Relaxed surfaces of WMo2O6 (P42/mnm)

Miller indices refer to the conventional cell with roughly a = 4.8 Å, c = 9.7 Å. A slab's termination, or an adsorbate's site, needn't be the most stable one. Unless it was free, the lattice is the bulk crystal's, which may come from another functional.

A (001) slab (8 Mo, 24 O and 4 W atoms), relaxed in r2SCAN+U with the first 18 atoms held:
36
Lattice="4.7757 0 0 0 4.7757 0 0 0 31.8661" pbc="T T F"
Mo 2.388 2.388 12.054
O 3.871 0.905 12.165
O 0.905 3.871 12.165
W 0 0 13.591
O 1.372 1.372 13.591
O 3.404 3.404 13.591
O 3.871 0.905 15.018
O 0.905 3.871 15.018
Mo 2.388 2.388 15.129
Mo 0 0 16.738
O 1.483 1.483 16.848
O 3.292 3.292 16.848
O 3.76 1.016 18.275
W 2.388 2.388 18.275
O 1.016 3.76 18.275
O 1.483 1.483 19.701
O 3.292 3.292 19.701
Mo 0 0 19.812
Mo 0 0 7.547
O 1.441 1.441 7.553
O 3.335 3.335 7.553
W 2.388 2.388 8.821
O 3.771 1.004 8.91
O 1.004 3.771 8.91
O 1.499 1.499 10.34
O 3.277 3.277 10.34
Mo 0 0 10.482
Mo 2.388 2.388 21.384
O 3.887 0.889 21.527
O 0.889 3.887 21.527
W 0 0 23.045
O 1.383 1.383 22.956
O 3.392 3.392 22.956
O 3.829 0.947 24.314
Mo 2.388 2.388 24.32
O 0.947 3.829 24.314

A (112) slab (16 Mo, 48 O and 8 W atoms), relaxed in r2SCAN+U with the first 24 atoms held:
72
Lattice="6.7538 0 0 0 11.5484 0 0 0 25.2885" pbc="T T F"
O 0 3.73 11.071
W 0 1.824 11.275
O 1.94 1.824 11.275
O 4.814 1.824 11.275
W 0 7.599 11.275
O 0 11.467 11.478
O 1.279 8.756 12.109
O 5.475 8.756 12.109
O 3.377 10.989 12.142
Mo 3.377 3.071 12.174
Mo 3.377 8.846 12.174
O 3.377 6.758 12.44
O 0 6.464 12.848
O 0 2.233 13.147
Mo 0 4.377 13.115
Mo 0 10.151 13.115
O 2.098 4.466 13.18
O 4.656 4.466 13.18
O 3.377 1.755 13.81
W 3.377 5.624 14.014
O 1.437 11.398 14.014
W 3.377 11.398 14.014
O 5.317 11.398 14.014
O 3.377 9.493 14.217
O 0 10.465 7.604
Mo 0 8.332 7.732
O 2.014 8.727 7.663
O 4.74 8.727 7.663
O 0 6.525 7.781
Mo 0 2.577 7.865
O 1.368 3.905 8.261
O 5.386 3.905 8.261
O 3.377 5.667 8.341
W 3.377 3.83 8.563
O 3.377 1.993 8.676
W 3.377 9.409 8.652
O 0 1.316 9.268
O 2.122 10.768 9.337
O 4.632 10.768 9.337
Mo 0 5.128 9.372
Mo 0 10.818 9.416
O 0 8.762 9.687
O 3.377 8.353 10.095
Mo 3.377 0.612 10.359
O 3.377 4.222 10.44
Mo 3.377 6.261 10.371
O 1.286 6.461 10.44
O 5.468 6.461 10.44
O 2.091 6.761 14.849
O 4.663 6.761 14.849
O 0 9.001 14.849
Mo 0 1.062 14.93
Mo 0 6.961 14.918
O 0 4.87 15.193
O 3.377 4.461 15.601
Mo 3.377 2.404 15.872
Mo 3.377 8.094 15.917
O 3.377 0.358 16.02
O 1.255 2.454 15.951
O 5.499 2.454 15.951
W 0 3.814 16.636
O 0 11.23 16.613
W 0 9.393 16.726
O 0 7.556 16.948
O 2.009 9.317 17.027
O 4.745 9.317 17.027
Mo 3.377 10.646 17.424
O 3.377 6.698 17.508
O 1.363 4.495 17.625
O 5.391 4.495 17.625
Mo 3.377 4.89 17.556
O 3.377 2.757 17.684

A (113) slab (20 Mo, 60 O and 10 W atoms, net moment 2 μB), relaxed in r2SCAN+U with the first 33 atoms held:
90
Lattice="6.7538 0 0 3.3769 13.7979 0 0 0 26.5529" pbc="T T F"
O 6.754 0.73 11.749
O 6.754 10.111 11.947
O 3.377 5.305 11.955
O 5.475 7.328 12.027
O 8.033 7.328 12.027
Mo 6.754 2.837 12.144
Mo 3.377 7.403 12.109
O 4.814 12.019 12.126
W 6.754 12.019 12.126
O 8.694 12.019 12.126
O 2.098 2.912 12.225
O 4.656 2.912 12.225
O 3.377 0.129 12.305
O 6.754 4.935 12.297
O 3.377 9.51 12.503
W 3.377 3.88 13.272
Mo 6.754 8.496 13.29
Mo 3.377 13.063 13.255
O 6.754 12.048 14.042
O 6.754 2.825 14.248
O 3.377 7.632 14.24
O 2.098 4.849 14.32
O 4.656 4.849 14.32
Mo 3.377 0.357 14.436
Mo 6.754 4.924 14.401
W 3.377 9.54 14.419
O 5.317 9.54 14.419
O 8.191 9.54 14.419
O 1.279 0.432 14.518
O 5.475 0.432 14.518
O 3.377 2.456 14.59
O 3.377 11.447 14.598
O 6.754 7.031 14.796
O 3.377 9.871 7.45
Mo 3.377 12.11 7.681
O 5.383 12.281 7.672
O 8.125 12.281 7.672
O 6.754 0.449 7.931
Mo 6.754 13.09 8.591
Mo 6.754 4.073 8.889
W 3.377 8.944 9.003
O 3.377 3.206 9.439
O 6.754 7.745 9.623
O 1.966 0.596 9.748
O 4.788 0.596 9.748
W 6.754 0.56 9.743
O 3.377 12.458 9.689
O 5.473 5.24 9.759
O 8.035 5.24 9.759
O 3.377 7.269 9.798
Mo 3.377 5.05 9.912
Mo 6.754 9.741 9.945
O 6.754 2.508 9.984
O 4.724 9.828 9.952
O 8.784 9.828 9.952
O 6.754 11.908 10.219
Mo 3.377 1.741 10.863
W 6.754 6.385 10.917
Mo 3.377 10.971 11.124
Mo 3.377 6.097 15.537
Mo 6.754 10.545 15.516
W 6.754 1.364 15.604
O 3.377 9.642 16.462
O 3.377 0.451 16.579
O 1.292 2.442 16.635
O 5.462 2.442 16.635
O 6.754 5.032 16.619
Mo 3.377 2.485 16.702
W 6.754 6.908 16.671
Mo 3.377 11.712 16.664
O 0 0.002 16.83
O 1.932 7.092 16.762
O 4.822 7.092 16.762
O 5.461 11.594 16.833
O 8.047 11.594 16.833
O 6.754 8.912 16.854
O 3.377 4.583 17.004
W 6.754 12.731 17.673
Mo 6.754 3.534 18.019
Mo 3.377 8.215 17.956
O 3.377 2.515 18.531
O 6.754 7.076 18.571
W 3.377 4.614 18.831
Mo 6.754 8.957 18.769
O 3.377 6.383 19.07
O 5.017 9.289 19.117
O 8.49 9.289 19.117
O 1.608 4.23 19.2
O 5.146 4.23 19.2
O 6.754 12.536 19.377

A (210) slab (24 Mo, 72 O and 12 W atoms, net moment 2 μB), relaxed in r2SCAN+rVV10+U with the first 46 atoms held:
108
Lattice="9.3552 0 0 0 10.646 0 0 0 28.2596" pbc="T T F"
O 1.426 3.047 11.677
O 7.929 3.047 11.677
O 0 7.904 11.788
O 3.252 7.856 11.933
O 6.103 7.856 11.933
W 0 4.258 12.081
Mo 3.141 4.258 12.081
Mo 6.215 4.258 12.081
O 3.252 0.661 12.228
O 6.103 0.661 12.228
O 0 0.612 12.373
O 1.426 5.47 12.485
O 7.929 5.47 12.485
O 4.678 5.615 12.533
Mo 1.537 7.452 13.145
W 4.678 7.452 13.145
Mo 7.818 7.452 13.145
O 4.678 9.289 13.758
O 1.426 9.434 13.806
O 7.929 9.434 13.806
O 0 3.646 13.918
O 3.252 3.598 14.063
O 6.103 3.598 14.063
W 0 0 14.21
Mo 3.141 0 14.21
Mo 6.215 0 14.21
O 3.252 7.048 14.357
O 6.103 7.048 14.357
O 0 7 14.502
O 1.426 1.212 14.614
O 7.929 1.212 14.614
O 4.678 1.357 14.662
Mo 1.537 3.194 15.274
W 4.678 3.194 15.274
Mo 7.818 3.194 15.274
O 4.678 5.031 15.887
O 1.426 5.176 15.935
O 7.929 5.176 15.935
O 0 10.034 16.047
O 3.252 9.985 16.192
O 6.103 9.985 16.192
W 0 6.388 16.339
Mo 3.141 6.388 16.339
Mo 6.215 6.388 16.339
O 3.252 2.79 16.486
O 6.103 2.79 16.486
O 4.702 1.201 7.075
O 1.382 1.129 7.195
O 7.982 1.035 7.271
O 3.23 5.7 7.727
O 6.123 5.759 7.69
Mo 3.16 2.147 7.826
Mo 6.232 2.146 7.836
O 0.128 5.823 7.762
W 9.347 1.975 7.984
O 8.05 3.386 8.116
O 1.397 3.377 8.226
O 4.694 3.506 8.242
W 4.712 5.371 8.741
Mo 1.536 5.272 8.824
Mo 7.836 5.323 8.859
O 4.698 7.271 9.427
O 7.977 7.392 9.429
O 1.425 7.364 9.477
O 0.005 1.434 9.718
O 3.247 1.472 9.779
O 6.12 1.485 9.785
Mo 3.163 8.5 10.027
Mo 6.235 8.501 10.034
O 6.072 4.939 10.117
O 3.187 4.989 10.118
W 0.022 8.447 10.097
O 1.394 9.762 10.22
O 7.992 9.76 10.23
O 0.008 4.877 10.268
O 4.701 9.88 10.352
W 4.68 1.094 11.017
Mo 1.572 1.065 11.056
Mo 7.79 1.061 11.057
O 4.676 2.887 11.628
O 0.013 2.758 16.604
O 1.45 7.623 16.688
O 7.942 7.594 16.734
O 4.681 7.715 16.792
Mo 1.544 9.539 17.428
Mo 7.825 9.572 17.421
W 4.706 9.469 17.531
O 4.681 0.77 18.124
O 0.03 5.757 18.14
O 1.467 0.848 18.157
O 7.953 0.893 18.232
W 0.036 2.212 18.302
O 3.347 5.693 18.308
O 6.016 5.685 18.297
Mo 6.273 2.05 18.402
Mo 3.095 2.06 18.389
O 0.144 9.13 18.557
O 3.234 9.164 18.571
O 6.122 9.167 18.614
O 7.911 3.28 19.013
O 4.682 3.243 19.143
O 1.485 3.276 19.089
Mo 7.818 5.312 19.534
W 4.689 5.045 19.559
Mo 1.571 5.311 19.552
O 3.323 5.218 20.736
O 6.067 5.2 20.723
O 0.004 5.387 20.714

A (110) slab (24 Mo, 72 O and 12 W atoms), relaxed in r2SCAN+rVV10+U with the first 36 atoms held:
108
Lattice="6.7331 0 0 0 9.3552 0 0 0 34.4332" pbc="T T F"
O 0 0 14.103
O 0 3.252 14.256
O 0 6.103 14.256
W 3.367 0 15.533
O 2.089 1.426 15.533
O 4.644 1.426 15.533
Mo 0 1.537 15.533
Mo 3.367 3.141 15.533
W 0 4.678 15.533
O 1.936 4.678 15.533
O 4.797 4.678 15.533
Mo 3.367 6.215 15.533
Mo 0 7.818 15.533
O 2.089 7.929 15.533
O 4.644 7.929 15.533
O 0 3.252 16.811
O 0 6.103 16.811
O 0 0 16.963
O 3.367 0 17.47
O 3.367 3.252 17.622
O 3.367 6.103 17.622
W 0 0 18.9
O 1.277 1.426 18.9
O 5.456 1.426 18.9
Mo 3.367 1.537 18.9
Mo 0 3.141 18.9
O 1.43 4.678 18.9
W 3.367 4.678 18.9
O 5.303 4.678 18.9
Mo 0 6.215 18.9
Mo 3.367 7.818 18.9
O 1.277 7.929 18.9
O 5.456 7.929 18.9
O 3.367 3.252 20.177
O 3.367 6.103 20.177
O 3.367 0 20.33
O 0 0 7.493
O 0 3.235 7.517
O 0 6.121 7.517
W 0 4.678 8.613
O 2.016 4.678 8.643
O 4.717 4.678 8.643
O 2.119 1.382 8.731
O 4.614 1.382 8.731
Mo 0 1.518 8.719
Mo 0 7.838 8.719
O 2.12 7.974 8.73
O 4.614 7.974 8.73
Mo 3.367 3.126 8.847
Mo 3.367 6.23 8.847
W 3.367 0 9.054
O 0 3.301 10.055
O 0 6.055 10.055
O 0 0 10.25
O 3.367 0 10.857
O 3.367 3.227 10.866
O 3.367 6.128 10.866
W 0 0 12.142
Mo 0 3.154 12.102
O 1.454 4.678 12.136
O 5.279 4.678 12.136
Mo 0 6.202 12.102
O 1.285 1.436 12.175
O 5.449 1.436 12.175
Mo 3.367 1.579 12.241
W 3.367 4.678 12.164
Mo 3.367 7.777 12.241
O 1.285 7.92 12.175
O 5.449 7.92 12.175
O 3.367 3.281 13.449
O 3.367 6.074 13.449
O 3.367 0 13.6
O 0 0 20.834
O 0 3.281 20.984
O 0 6.074 20.984
Mo 0 1.579 22.192
Mo 0 7.777 22.192
W 3.367 0 22.291
O 2.082 1.436 22.258
O 4.651 1.436 22.258
Mo 3.367 3.154 22.332
W 0 4.678 22.269
O 1.912 4.678 22.298
O 4.821 4.678 22.298
Mo 3.367 6.202 22.332
O 2.082 7.92 22.258
O 4.651 7.92 22.258
O 0 0 23.576
O 0 3.227 23.567
O 0 6.128 23.567
O 3.367 0 24.184
O 3.367 3.301 24.378
O 3.367 6.055 24.378
W 0 0 25.379
Mo 0 3.126 25.586
Mo 0 6.23 25.586
O 1.247 1.382 25.702
O 5.486 1.382 25.702
Mo 3.367 1.518 25.714
Mo 3.367 7.838 25.714
O 1.247 7.974 25.703
O 5.486 7.974 25.703
O 1.35 4.678 25.79
W 3.367 4.678 25.821
O 5.383 4.678 25.79
O 3.367 0 26.94
O 3.367 3.235 26.916
O 3.367 6.121 26.916
